Relaxed structures: Zn3Ta on amorphous ZrO2

The learned potential PET-MAD made the oxide and the electrode by melting and quenching. DFT then relaxed the atoms toward forces of 0.1 eV/Å.

A periodic stack of oxide and electrode (O84Ta19Zn57Zr42), relaxed in r2SCAN:
202
Lattice="10.5 0 0 0 10.5 0 0 0 26.8829" pbc="T T T"
O 6.238 5.203 0.015
Zr 0.621 5.908 0.395
Zr 8.96 9.269 0.696
O 7.587 7.553 0.824
O 3.005 0.287 0.93
Zr 9.496 2.284 0.94
Zr 6.335 0.988 1.054
O 0.057 4.119 1.147
O 10.348 0.351 1.195
O 4.822 2.604 1.244
O 10.277 7.662 1.253
O 4.641 8.155 1.377
O 7.538 2.751 1.514
O 4.401 5.517 1.832
O 7.266 9.798 1.826
Zr 6.254 4.371 1.874
O 2.153 2.443 1.997
O 1.662 5.953 2.233
O 2.112 8.668 2.293
Zr 1.504 0.105 2.396
Zr 6.596 7.919 2.475
Zr 3.424 7.128 2.754
O 7.114 5.859 2.922
O 5.457 0.82 3.027
O 9.938 2.412 3
Zr 0.86 3.967 3.141
Zr 3.918 2.334 3.228
Zr 0.381 7.544 3.267
O 10.063 5.593 3.61
O 8.389 7.963 3.576
O 0.098 9.597 3.645
O 5.463 3.72 3.69
O 2.567 0.798 4.03
O 5.055 7.566 3.983
O 8.163 0.592 4.114
O 2.733 3.923 4.123
O 2.13 7.229 4.453
Zr 8.396 6.08 4.636
Zr 6.213 0.516 4.919
O 8.052 4.082 4.885
Zr 9.104 2.267 4.974
O 0.392 3.384 5.131
Zr 9.111 9.511 5.135
O 4.577 1.942 5.298
O 10.092 7.589 5.373
Zr 5.982 3.797 5.637
O 7.092 9.165 5.581
O 4.654 9.796 5.684
O 7.086 2.069 5.932
O 6.577 6.059 5.868
Zr 3.035 0.467 5.987
Zr 5.4 7.825 6.035
Zr 2.274 3.941 6.105
O 9.642 0.664 6.23
Zr 1.655 7.5 6.383
O 1.733 9.551 6.512
O 4.258 4.407 6.592
O 1.235 5.508 6.805
O 3.632 7.371 6.819
O 2.145 2.11 6.862
Zn 9.919 5.548 7.699
Zn 7.385 5.917 8.041
Zn 9.518 10.425 8.205
Zn 4.951 1.498 8.51
Zn 1.426 1.707 8.619
Zn 4.675 4.677 8.568
Zn 7.538 8.516 8.626
Zn 1.446 9.617 8.629
Zn 6.993 3.027 8.695
Zn 10.011 7.885 8.75
Zn 5.227 9.495 8.839
Zn 3.231 7.836 9.247
Zn 7.196 0.531 9.48
Zn 9.17 2.056 9.452
Zn 5.568 7.055 9.574
Zn 2.625 3.638 9.687
Zn 8.9 4.491 9.652
Zn 1.121 5.831 9.678
Ta 3.356 0.173 10.278
Zn 6.438 4.843 10.438
Zn 4.8 2.82 10.54
Zn 8.492 6.83 10.643
Zn 9.047 9.402 10.622
Zn 0.398 3.435 10.694
Ta 0.683 0.702 10.821
Ta 1.242 8.287 11.04
Ta 3.512 5.715 11.14
Zn 6.495 9.12 11.104
Zn 6.99 2.408 11.589
Ta 3.938 8.392 11.861
Zn 2.879 2.635 12.026
Zn 6.241 6.642 12.144
Zn 9.292 2.047 12.21
Zn 0.814 5.372 12.226
Ta 5.003 0.681 12.486
Ta 8.37 4.666 12.531
Zn 7.714 0.083 12.789
Zn 10.187 9.482 12.864
Ta 2.214 0.084 12.964
Ta 5.37 4.095 12.981
Zn 9.568 7.033 12.984
Ta 1.786 7.553 13.647
Ta 0.8 2.669 13.741
Zn 6.125 8.625 13.728
Zn 2.692 4.698 13.828
Zn 4.366 6.562 13.89
Ta 7.522 2.847 14.407
Zn 9.485 0.671 14.486
Ta 3.773 2.053 14.551
Zn 8.533 8.709 14.573
Ta 7.274 6.061 14.685
Ta 10.265 4.957 14.757
Ta 3.681 9.348 14.757
Zn 6.098 0.425 14.911
Zn 1.526 0.788 15.577
Ta 5.019 4.504 15.712
Zn 5.228 7.503 16.049
Zn 2.219 3.606 16.147
Ta 2.473 6.414 16.069
Zn 10.082 7.27 16.171
Ta 10.002 2.512 16.305
Zn 1.458 8.899 16.376
Zn 8.162 4.375 16.651
Zn 9.709 9.94 16.715
Zn 7.757 0.967 16.796
Zn 5.363 1.969 16.789
Zn 7.567 8.403 16.814
Zn 3.376 0.409 17.153
Zn 0.417 4.924 17.344
Zn 5.651 9.924 17.257
Zn 6.62 6.236 17.615
Zn 3.569 8.335 17.71
Zn 0.873 0.975 18.1
Zn 6.118 3.856 18.109
Zn 4.005 5.647 18.143
Zn 9.892 3.011 18.821
O 1.066 0.146 19.894
O 6.217 3.258 19.929
Zr 3.243 0.002 20.008
O 4.145 5.229 20.186
O 5.107 0.347 20.521
O 2.919 2.089 20.469
O 8.074 5.389 20.605
Zr 6.21 6.299 20.651
O 0.568 7.427 20.76
O 9.879 3.371 20.853
O 1.419 4.931 20.89
O 7.789 1.282 20.976
O 6.701 8.197 20.954
Zr 4.545 3.212 21.052
Zr 10.037 5.727 21.077
Zr 2.716 6.596 21.143
O 2.669 8.857 21.102
Zr 7.793 3.192 21.301
Zr 0.568 9.41 21.358
Zr 6.709 10.183 21.506
Zr 1.327 2.835 21.7
O 9.058 9.439 21.776
O 4.615 6.942 21.96
O 6.075 4.585 22.116
O 3.101 3.694 22.483
O 1.291 0.892 22.586
O 5.459 2.225 22.726
O 9.71 5.984 22.964
O 2.287 6.34 23.116
O 5.171 9.798 23.071
O 8.319 3.124 23.331
O 0.507 8.848 23.47
O 7.383 0.167 23.638
O 0.748 3.578 23.559
Zr 5.149 7.862 23.648
Zr 8.822 9.159 23.755
O 7.217 7.826 23.902
Zr 5.861 3.986 24.064
Zr 2.528 4.426 24.31
Zr 5.085 0.938 24.372
Zr 9.524 4.673 24.501
O 4.459 5.429 24.539
O 3.419 8.462 24.519
O 9.754 0.324 24.642
Zr 1.269 0.423 24.632
O 7.431 5.165 24.566
Zr 1.635 7.612 24.631
Zr 8.285 1.681 24.816
O 3.964 2.845 24.887
O 3.291 0.486 25.204
O 0.969 5.667 25.198
O 6.401 2.295 25.273
O 8.878 8.513 25.749
Zr 7.45 6.82 25.823
O 5.393 7.509 25.773
O 9.3 3.071 25.876
O 1.466 9.313 25.9
O 1.258 1.934 25.992
O 9.277 5.857 26.202
O 5.388 0.02 26.409
O 2.818 4.402 26.519
O 2.581 7.141 26.646
Zr 3.561 9.213 26.627
Zr 4.306 5.93 26.685
O 8.172 0.777 26.825
Zr 3.029 2.25 26.794

A periodic stack of oxide and electrode (O84Ta19Zn57Zr42), relaxed in r2SCAN:
202
Lattice="10.5 0 0 0 10.5 0 0 0 26.3128" pbc="T T T"
O 2.826 8.729 0.001
O 5.622 10.111 0.003
Zr 1.829 3.235 0.173
Zr 6.532 5.875 0.421
Zr 7.007 1.005 0.536
O 2.798 1.357 0.477
Zr 9.101 3.388 0.537
O 0.365 4.678 0.834
O 2.59 6.478 1.294
O 10.304 7.233 1.408
Zr 8.774 8.749 1.359
O 10.406 2.195 1.534
O 8.365 5.138 1.55
O 7.507 2.756 1.682
Zr 1.698 8.462 1.659
O 5.431 1.246 2.062
O 3.035 3.424 2.07
O 5.577 5.107 2.111
O 0.04 9.692 2.076
O 8.049 0.161 2.187
O 3.061 9.837 2.428
Zr 3.467 1.437 2.487
O 7.51 7.695 2.452
Zr 3.53 5.311 2.755
Zr 10.236 5.659 2.756
Zr 10.05 0.925 3.047
Zr 7.12 4.197 3.185
O 1.521 1.38 3.532
O 1.999 7.779 3.559
O 5.641 9.502 3.566
O 1.462 5.016 3.674
Zr 6.653 0.799 3.787
O 4.48 6.93 3.809
O 9.007 4.61 4.006
O 8.5 1.92 4.086
O 5.97 2.878 4.122
Zr 3.778 8.903 4.16
O 9.959 7.034 4.288
Zr 6.814 7.965 4.318
O 3.864 0.968 4.531
O 3.839 4.442 4.672
O 7.921 9.681 4.675
O 6.75 5.805 4.75
O 10.312 0.3 5.183
Zr 1.148 7.5 5.448
Zr 1.837 0.952 5.458
O 2.345 9.416 5.536
Zr 1.847 4.361 5.577
O 0.471 2.801 5.735
O 6.316 1.045 5.82
Zr 8.809 5.712 5.819
O 5.2 8.206 5.789
Zr 4.865 2.552 5.851
Zr 4.79 6.027 5.857
Zr 9.081 2.272 6.005
O 2.748 6.306 6.039
O 8.002 7.603 6.164
O 2.838 2.616 6.278
O 0.316 5.613 6.26
Zr 8.946 9.544 6.412
O 8.311 3.957 6.589
O 5.256 4.256 6.841
O 0.088 8.525 6.796
Zn 5.764 9.855 6.898
O 8.905 0.854 7.399
Zn 7.181 7.408 8.119
Zn 4.693 0.631 8.711
Zn 0.793 8.717 8.728
Zn 3.165 2.477 8.946
Zn 5.32 3.922 8.888
Zn 3.422 8.546 8.871
Zn 4.787 6.424 9.067
Zn 2.03 6.47 9.134
Zn 6.571 9.569 9.14
Zn 8.763 0.52 9.323
Zn 2.3 0.18 9.366
Zn 9.72 6.439 9.408
Zn 7.321 5.446 9.607
Zn 9.424 4.047 9.927
Zn 7.28 2.983 10.118
Zn 8.77 8.618 10.094
Zn 1.028 2.616 10.172
Zn 3.239 4.529 10.315
Zn 6.279 7.623 10.69
Zn 0.283 10.357 10.711
Zn 4.991 2.184 10.803
Zn 0.842 5.092 11.002
Zn 6.951 0.638 11.062
Zn 0.681 7.705 11.084
Ta 4.565 9.673 11.128
Zn 3.449 7.182 11.225
Zn 9.341 1.91 11.26
Zn 2.745 1.304 11.672
Ta 5.649 5.222 11.89
Ta 8.34 6.538 12.081
Zn 7.15 9.061 12.653
Ta 2.314 9.35 12.684
Zn 9.881 9.008 12.807
Zn 6.805 2.84 12.855
Zn 3.994 3.2 12.907
Zn 9.259 3.925 12.906
Zn 1.292 3.382 13.012
Zn 2.972 5.444 12.959
Zn 0.32 0.985 13.187
Ta 5.139 0.605 13.274
Ta 0.19 6.366 13.438
Ta 5.108 7.452 13.37
Zn 8.205 0.742 13.485
Ta 7.181 5.191 14.156
Ta 2.659 1.314 14.54
Zn 2.596 7.216 14.677
Ta 8.618 7.639 14.718
Zn 5.279 2.858 15.018
Zn 3.722 9.395 14.998
Ta 0.843 9.48 15.102
Zn 1.799 4.413 15.203
Zn 4.561 5.228 15.204
Zn 6.378 9.518 15.175
Zn 7.846 2.569 15.391
Zn 9.641 4.354 15.466
Zn 6.207 7.03 15.777
Zn 8.805 10.466 15.821
Zn 0.293 6.486 16.074
Ta 0.488 1.849 16.176
Zn 4.865 0.794 16.257
Ta 3.109 2.834 17.021
Zn 8.108 5.705 17.047
Zn 9.877 8.466 17.136
Zn 1.931 7.887 17.156
Ta 2.482 0.14 17.324
Zn 3.193 5.666 17.296
Ta 4.557 8.555 17.387
Zn 7.023 0.874 17.502
Ta 7.318 8.564 17.607
Ta 5.924 3.49 17.663
Ta 0.686 4.431 17.823
Ta 8.819 3.034 18.011
Zn 5.668 6.182 18.034
Zn 9.759 0.285 18.224
Zn 1.161 1.945 18.809
O 3.804 9.571 18.956
O 0.67 5.494 19.492
O 7.606 8.587 19.505
O 5.552 3.482 19.562
O 1.247 8.276 19.792
Zr 2.409 6.499 19.879
O 8.376 3.201 19.962
Zr 9.647 8.227 19.952
Zr 5.658 9.011 20.17
O 9.635 10.287 20.216
Zr 3.59 2.961 20.255
Zr 9.813 4.528 20.646
O 8.874 6.346 20.584
Zr 2.45 9.827 20.628
O 6.769 0.072 21.045
O 2.965 4.732 20.961
O 3.567 7.709 21.011
O 2.292 1.465 21.055
Zr 6.701 3.292 21.341
O 6.146 7.502 21.409
O 4.98 2.129 21.618
O 4.321 9.912 21.659
O 1.134 6.515 21.922
Zr 8.613 0.028 21.951
O 9.068 8.506 22.025
O 0.374 3.672 22.305
O 8.355 4.474 22.319
O 1.185 9.738 22.254
Zr 7.915 6.626 22.442
O 5.816 4.465 22.641
O 7.514 1.964 22.662
Zr 5.607 0.545 22.836
Zr 4.556 7.639 22.829
Zr 1.95 4.954 22.93
O 9.945 1.244 22.977
Zr 1.479 1.599 22.987
O 2.898 3.167 23.273
Zr 0.719 8.057 23.343
O 7.304 9.988 23.574
Zr 9.096 2.998 23.743
O 3.861 5.79 23.68
O 9.45 6.733 23.713
O 6.481 7.168 23.806
O 2.7 7.934 23.872
O 2.596 0.519 24.112
O 4.892 9.326 24.059
Zr 4.773 3.754 24.219
O 5.122 1.704 24.53
O 1.294 5.826 24.698
O 0.591 2.738 24.94
O 9.05 4.554 25.128
Zr 6.701 8.774 25.081
O 0.267 8.226 25.325
O 8.234 2.09 25.502
O 6.155 4.402 25.57
Zr 3.14 6.678 25.556
Zr 3.692 10.41 25.582
Zr 10.002 6.347 25.675
O 3.297 4.374 25.754
O 5.112 7.119 26.069
O 8.007 7.301 26.144
O 8.129 9.874 26.14

A periodic stack of oxide and electrode (O84Ta19Zn57Zr42), relaxed in r2SCAN:
202
Lattice="10.5 0 0 0 10.5 0 0 0 26.7645" pbc="T T T"
O 2.729 2.129 0.033
O 9.231 3.357 0.243
Zr 3.761 4.076 0.201
O 5.499 5.247 0.176
Zr 7.424 9.338 0.153
Zr 7.305 2.102 0.369
O 5.22 2.375 0.456
O 1.549 8.204 0.534
O 8.533 0.572 0.82
O 0.695 0.785 0.859
O 9.498 8.813 0.939
O 2.717 5.65 1.088
O 6.053 0.192 1.156
O 7.873 5.817 1.291
O 3.253 10.3 1.296
Zr 5.834 6.716 1.496
O 1.028 3.305 1.705
O 0.064 5.823 1.732
O 4.455 8.138 1.83
O 7.149 8.32 2.032
O 7.328 3.048 2.113
Zr 2.327 1.601 2.158
O 3.64 3.545 2.327
Zr 9.444 3.854 2.328
Zr 2.367 8.546 2.389
Zr 9.878 10.475 2.414
Zr 9.028 7.154 2.497
Zr 2.013 4.867 2.98
Zr 5.259 9.839 2.972
Zr 5.507 2.621 3.101
O 1.439 10.444 3.08
O 4.112 1.142 3.191
O 9.74 1.953 3.178
O 0.1 8.415 3.193
O 5.691 5.979 3.29
O 8.547 5.24 3.5
O 2.304 6.832 3.548
O 6.477 0.887 3.873
O 3.579 9.276 3.961
O 0.238 4.296 4.088
O 8.87 10.051 4.119
O 1.985 2.211 4.325
O 8.538 7.369 4.577
O 6.141 8.909 4.696
O 5.458 3.436 4.829
O 2.773 4.794 4.963
Zr 6.177 6.859 4.961
Zr 2.418 0.11 5.075
Zr 0.051 2.353 5.174
Zr 10.196 8.721 5.311
Zr 9.277 5.422 5.351
Zr 7.393 10.313 5.422
O 0.383 0.387 5.58
O 0.299 6.683 5.722
Zr 2.518 6.784 5.651
O 1.769 8.732 5.746
O 8.806 3.372 5.77
O 4.478 6.965 5.893
O 7.199 5.465 6.056
Zr 3.039 3.169 6.238
O 3.384 1.191 6.336
Zr 6.754 3.316 6.394
O 8.718 9.233 6.639
O 7.073 1.303 6.738
O 1.063 3.183 6.754
O 4.836 3.195 7.306
Zn 6.836 5.763 8.103
Zn 8.983 8.648 8.53
Zn 0.284 4.214 8.596
Zn 2.705 5.542 8.584
Zn 6.911 1.248 8.711
Zn 0.647 7.038 8.764
Ta 5.126 3.866 9.108
Zn 8.962 6.122 9.137
Zn 4.834 6.6 9.124
Zn 7.969 3.787 9.221
Zn 2.814 8.136 9.328
Zn 6.877 8.088 9.797
Zn 0.714 9.425 9.779
Zn 2.195 3.719 10.229
Zn 1.407 1.334 10.432
Zn 9.357 1.959 10.398
Zn 5.577 10.195 10.387
Zn 8.166 10.21 10.487
Zn 3.96 1.923 10.654
Ta 6.634 2.388 10.987
Ta 6.815 5.675 10.983
Zn 1.625 6.264 11.029
Zn 3.027 10.054 11.008
Ta 9.674 4.691 11.332
Ta 9.456 7.728 11.283
Ta 4.458 7.776 11.447
Zn 4.202 4.657 11.63
Zn 10.424 10.269 11.973
Zn 1.67 8.437 12.425
Zn 0.095 2.142 12.524
Ta 6.871 8.519 12.585
Zn 5.094 0.447 12.723
Zn 1.704 4.103 12.745
Zn 8.156 0.798 12.885
Zn 2.799 1.56 12.917
Zn 7.125 3.952 12.986
Zn 0.359 6.317 13.338
Zn 2.942 6.302 13.341
Ta 8.293 6.255 13.369
Ta 5.528 6.089 13.517
Ta 9.454 8.729 14.098
Zn 6.244 2.174 14.209
Ta 9.6 3.928 14.17
Ta 4.277 8.691 14.165
Ta 4.024 3.842 14.379
Zn 1.692 10.271 14.414
Zn 1.461 2.51 14.799
Zn 6.682 10.252 14.816
Zn 9.827 0.988 14.936
Zn 1.628 7.81 14.934
Ta 4.038 1.107 15.375
Zn 1.573 5.094 15.394
Ta 6.889 7.583 15.456
Ta 7.096 4.716 15.59
Ta 4.125 6.408 15.918
Ta 9.705 6.487 15.927
Zn 7.682 1.788 16.195
Zn 0.313 9.31 16.648
Ta 9.822 3.485 16.68
Zn 8.301 9.519 16.68
Zn 5.195 3.18 16.797
Zn 2.682 3.346 16.829
Zn 2.888 9.353 16.769
Zn 5.324 9.357 16.819
Zn 1.565 1.046 16.925
Zn 1.683 7.247 17.359
Zn 9.579 0.874 17.702
Zn 5.758 5.601 17.847
Zn 4.321 0.981 17.932
Zn 7.393 3.392 18.141
Zn 8.239 5.745 18.095
Zn 0.438 5.217 18.226
Zn 4.226 7.538 18.294
Zn 9.476 7.965 18.356
Zn 6.902 8.201 18.456
Zn 0.509 2.679 18.802
O 1.342 6.101 19.76
O 4.4 0.996 19.882
O 6.768 3.084 20.065
O 4.036 4.206 20.178
O 3.928 7.57 20.309
O 1.994 9.919 20.313
O 9.878 8.443 20.363
Zr 3.982 9.587 20.563
O 0.427 2.04 20.669
Zr 3.111 5.801 20.772
Zr 0.223 10.392 20.802
Zr 7.465 4.746 20.908
Zr 4.963 2.588 20.962
O 9.434 4.828 21.332
Zr 0.128 6.703 21.284
Zr 7.739 8.536 21.36
O 6.686 6.585 21.458
O 5.842 9.375 21.518
O 8.731 10.242 21.976
Zr 0.107 3.299 22.138
O 1.439 4.947 22.175
O 1.637 7.631 22.21
O 5.828 1.358 22.456
O 6.136 4.073 22.469
O 3.51 2.687 22.606
O 9.151 7.322 22.568
O 3.494 10.071 22.602
O 0.705 0.35 22.738
O 3.931 5.711 22.681
O 9.035 2.592 23.082
Zr 5.76 6.557 23.221
O 7.041 8.409 23.462
Zr 2.475 1.11 23.554
Zr 5.551 9.989 23.561
Zr 8.948 0.74 23.745
O 4.485 8.071 23.831
O 1.284 2.872 23.913
Zr 2.645 4.546 23.885
Zr 2.445 8.235 23.916
Zr 5.792 2.713 23.995
O 7.324 5.864 24.268
Zr 8.783 7.526 24.524
O 7.118 0.995 24.611
O 4.367 1.137 24.61
O 4.28 3.923 24.919
O 2.459 6.428 24.881
O 0.431 7.997 24.948
O 2.225 10.02 25.069
O 10.385 1.074 25.241
O 8.874 9.502 25.208
O 7.073 3.382 25.516
O 9.643 5.911 25.675
O 5.642 9.617 25.71
O 1.702 4.344 25.916
Zr 7.756 5.195 26.166
O 7.369 7.447 26.201
Zr 0.319 9.687 26.163
Zr 0.642 2.595 26.396
Zr 1.066 6.338 26.529
Zr 4.392 0.495 26.6

A periodic stack of oxide and electrode (O84Ta19Zn57Zr42), relaxed in r2SCAN:
202
Lattice="10.5 0 0 0 10.5 0 0 0 26.6726" pbc="T T T"
O 5.929 4.065 0.099
Zr 7.192 8.849 0.066
O 8.056 0.207 0.18
Zr 6.621 1.929 0.194
O 8.503 3.3 0.172
Zr 7.704 5.484 0.17
Zr 4.261 5.445 0.498
Zr 3.89 10.194 0.471
O 2.398 6.235 0.672
O 10.281 1.507 0.998
O 8.252 7.436 1.189
O 0.359 3.979 1.339
O 2.514 1.034 1.361
O 10.424 9.285 1.387
O 5.019 1.283 1.582
O 3.318 3.998 1.579
O 5.718 9.206 1.659
O 0.197 6.747 1.937
O 3.093 9.002 1.879
O 7.823 4.787 2.108
O 5.239 6.325 2.052
O 7.387 1.909 2.153
Zr 9.098 3.041 2.195
Zr 1.617 5.293 2.292
Zr 0.873 0.347 2.461
Zr 3.56 2.333 2.801
Zr 9.383 7.98 2.99
Zr 6.409 0.268 3.05
Zr 4.303 8.018 3.103
O 8.195 9.719 3.201
O 2.899 6.487 3.421
O 9.966 1.577 3.502
Zr 6.458 5.302 3.497
O 5.05 3.771 3.732
O 9.893 4.161 3.792
O 2.009 1.478 3.852
O 2.223 4.016 4.028
O 7.826 6.861 4.06
O 0.222 9.473 4.09
O 4.769 1.193 4.213
O 5.648 9.175 4.329
O 10.347 6.964 4.713
O 3.086 8.882 4.7
O 7.304 1.21 4.801
O 5.238 6.504 4.794
Zr 0.586 2.851 4.854
Zr 9.036 0.183 4.995
O 7.353 4.204 5.004
Zr 3.531 5.299 5.061
Zr 9.175 5.383 5.45
Zr 5.88 2.679 5.463
Zr 1.365 8.176 5.525
Zr 6.859 7.828 5.783
Zr 4.366 10.144 5.82
O 8.301 9.141 5.968
O 10.257 1.411 6.076
O 2.313 6.462 6.089
O 4.342 3.843 6.214
O 0.035 4.231 6.244
O 5.133 1.241 6.792
O 7.912 6.391 6.772
O 5.439 8.832 6.898
Zn 1.888 10.205 7.782
Zn 10.374 1.703 8.04
Zn 4.001 4.179 8.114
Zn 2.352 6.183 8.097
Zn 0.514 8.046 8.414
Zn 7.961 2.577 8.534
Zn 5.674 1.536 8.631
Zn 7.686 6.218 8.785
Zn 5.651 8.701 8.869
Zn 1.842 3.831 9.12
Zn 6.204 4.101 9.113
Zn 3.037 8.316 9.134
Zn 4.736 6.375 9.166
Zn 9.901 3.832 9.358
Zn 10.418 10.203 9.69
Zn 8.902 8.244 9.841
Zn 7.206 10.289 9.904
Zn 3.855 2.535 10.042
Zn 0.823 5.874 10.043
Zn 1.282 1.744 10.14
Zn 9.02 1.63 10.717
Zn 2.51 10.154 10.666
Zn 7.963 4.331 10.901
Ta 6.652 7.462 10.98
Zn 0.864 8.249 11.031
Ta 6.295 2.093 11.248
Zn 5.441 5.133 11.245
Zn 3.937 7.59 11.43
Zn 2.802 4.433 11.518
Zn 5.01 10.055 11.462
Zn 9.477 6.171 11.724
Ta 0.232 3.519 12.115
Zn 7.601 -0.001 12.306
Ta 0.292 0.632 12.563
Ta 2.937 1.589 12.568
Zn 1.644 6.377 12.579
Zn 8.534 8.288 12.621
Zn 4.725 3.525 12.824
Ta 8.168 2.568 13.311
Ta 7.285 5.518 13.343
Ta 2.946 9.227 13.353
Zn 0.314 8.494 13.472
Ta 5.956 8.523 13.611
Ta 4.261 6.209 13.781
Ta 5.502 0.956 13.873
Zn 10.126 5.166 14.146
Ta 2.252 4.137 14.161
Ta 8.985 10.367 14.599
Ta 0.016 2.242 14.856
Zn 1.92 7.049 15.005
Zn 8.963 7.457 14.98
Zn 2.804 0.94 15.097
Ta 5.69 3.834 15.133
Zn 8.292 4.305 15.602
Zn 7.503 1.787 15.829
Ta 6.484 6.593 15.829
Ta 4.236 8.691 15.766
Ta 0.906 9.546 15.795
Zn 6.786 9.631 16.072
Ta 3.886 5.711 16.401
Zn 0.89 4.657 16.527
Zn 5.057 1.372 16.63
Zn 3.143 3.025 16.558
Zn 0.295 7.087 17.138
Zn 0.969 1.5 17.268
Zn 8.615 8.456 17.337
Zn 8.936 0.512 17.431
Zn 2.989 0.063 17.487
Zn 9.536 3.163 17.505
Zn 8.752 5.808 17.579
Zn 2.526 7.954 17.61
Zn 6.38 4.644 17.679
Zn 5.144 7.279 18.124
Zn 7.138 2.338 18.218
Zn 5.447 9.932 18.206
Zn 0.35 9.578 18.313
O 5.494 7.219 20.049
O 0.532 9.837 20.225
O 7.091 2.124 20.284
O 7.87 5.731 20.316
O 5.8 10.044 20.253
O 1.246 3.072 20.437
Zr 7.721 0.231 20.468
O 3.019 1.184 20.479
O 0.33 6.612 20.534
Zr 6.875 4.025 20.778
O 4.832 4.343 20.778
O 3.056 8.191 20.754
Zr 0.315 4.754 21.146
Zr 0.951 1.141 21.174
Zr 7.21 7.292 21.179
Zr 4.073 6.436 21.255
Zr 1.04 8.298 21.313
O 8.387 8.956 21.361
Zr 4.003 10.114 21.361
O 9.447 1.21 21.55
Zr 3.325 3.048 21.457
O 2.46 5.06 21.622
O 8.987 4.043 21.956
O 2.114 9.979 22.42
O 5.721 6.5 22.494
O 7.191 0.378 22.673
O 4.383 1.324 22.66
O 1.75 2.215 22.741
O 6.643 3.369 22.714
O 8.28 7.001 23.024
O 0.463 5.328 23.115
O 0.202 8.527 23.14
O 4.745 9.219 23.084
Zr 8.409 2.11 23.167
O 3.271 7.11 23.176
O 3.744 3.763 23.396
Zr 8.735 9.105 23.504
Zr 9.029 5.32 23.842
Zr 2.337 5.395 23.942
Zr 5.587 0.366 24.098
O 9.292 0.412 24.27
Zr 2.348 8.847 24.297
O 9.507 3.299 24.388
Zr 5.271 7.433 24.404
Zr 2.699 2.065 24.532
Zr 5.614 3.808 24.459
O 6.828 8.924 24.56
O 6.97 2.01 24.787
O 7.261 5.034 24.789
O 3.284 0.15 25.033
O 1.513 6.95 25.02
O 4.356 5.538 25.065
O 1.869 3.905 25.324
O 0.925 1.496 25.429
O 4.6 2.296 25.393
O 3.962 8.337 25.613
O 9.209 8.571 25.623
O 9.6 5.75 25.869
O 1.215 9.276 25.922
O 5.705 0.044 26.141
Zr 0.083 3.195 26.14
Zr 10.04 0.029 26.181
O 6.273 6.955 26.225
Zr 0.337 7.458 26.63
